Relaxed crystal structures

Lu2S2BrCl (Pmm2), relaxed in r2SCAN+D4:
{"group": "Pmm2", "cell": {"a": 3.902, "b": 5.259, "c": 7.844}, "sites": [["Lu", "1a", 0, 0, 0], ["Lu", "1d", 0.5, 0.5, 0.2804], ["S", "1b", 0, 0.5, 0.047], ["S", "1c", 0.5, 0, 0.2356], ["Br", "1b", 0, 0.5, 0.5268], ["Cl", "1c", 0.5, 0, 0.7802]]}

Lu2(CN2)Cl4 (C2/m), relaxed in r2SCAN+D4:
{"group": "C2/m", "cell": {"a": 6.604, "b": 11.295, "c": 6.76, "beta": 112.19}, "sites": [["Lu", "4e", 0.25, 0.25, 0], ["C", "2a", 0, 0, 0], ["N", "4g", 0, 0.1081, 0], ["Cl", "8j", 0.1053, 0.3442, 0.2724]]}

Lu2(CN2)Cl4 (C2/m), relaxed in r2SCAN+D4:
{"group": "C2/m", "cell": {"a": 5.829, "b": 11.991, "c": 5.858, "beta": 98.7}, "sites": [["Lu", "2a", 0, 0, 0], ["Lu", "2d", 0, 0.5, 0.5], ["C", "2b", 0, 0.5, 0], ["N", "4i", 0.3395, 0, 0.8384], ["Cl", "8j", 0.2024, 0.1441, 0.2948]]}

Lu2(CN2)Br4 (C2/m), relaxed in r2SCAN+D4:
{"group": "C2/m", "cell": {"a": 5.901, "b": 13.262, "c": 5.924, "beta": 97.59}, "sites": [["Lu", "2a", 0, 0, 0], ["Lu", "2d", 0, 0.5, 0.5], ["C", "2b", 0, 0.5, 0], ["N", "4i", 0.3428, 0, 0.842], ["Br", "8j", 0.203, 0.1431, 0.2949]]}

Lu2OSI2 (P21/m), relaxed in r2SCAN+D4:
{"group": "P2_1/m", "cell": {"a": 9.375, "b": 3.937, "c": 10.507, "beta": 116.49}, "sites": [["Lu", "2e", 0.153, 0.25, 0.1176], ["Lu", "2e", 0.7057, 0.25, 0.0882], ["O", "2e", 0.8934, 0.25, 1.0145], ["S", "2e", 0.4181, 0.25, 0.0928], ["I", "2e", 0.2689, 0.75, 0.355], ["I", "2e", 0.8277, 0.75, 0.3238]]}

Lu2Se2ClF (Cmcm), relaxed in r2SCAN+D4:
{"group": "Cmcm", "cell": {"a": 5.498, "b": 26.385, "c": 3.972}, "sites": [["Lu", "4c", 0, 0.0627, 0.25], ["Lu", "4c", 0, 0.3515, 0.25], ["Se", "4c", 0, 0.5712, 0.25], ["Se", "4c", 0, 0.8593, 0.25], ["F", "4c", 0, 0.9756, 0.25], ["Cl", "4c", 0, 0.7121, 0.25]]}

Lu2Se2ClF (P21/m), relaxed in r2SCAN+D4:
{"group": "P2_1/m", "cell": {"a": 5.499, "b": 3.97, "c": 13.459, "beta": 101.41}, "sites": [["Lu", "2e", 0.0688, 0.25, 0.1252], ["Lu", "2e", 0.3481, 0.25, 0.7029], ["Se", "2e", 0.5774, 0.25, 0.1426], ["Se", "2e", 0.856, 0.25, 0.7188], ["F", "2e", 0.9573, 0.25, 0.9515], ["Cl", "2e", 0.7132, 0.25, 0.4243]]}

Lu2Se2ClF (Cmcm), relaxed in rev-vdW-DF2:
{"group": "Cmcm", "cell": {"a": 5.514, "b": 26.289, "c": 3.978}, "sites": [["Lu", "4c", 0, 0.0636, 0.25], ["Lu", "4c", 0, 0.3507, 0.25], ["Se", "4c", 0, 0.5713, 0.25], ["Se", "4c", 0, 0.8577, 0.25], ["F", "4c", 0, 0.9751, 0.25], ["Cl", "4c", 0, 0.7134, 0.25]]}
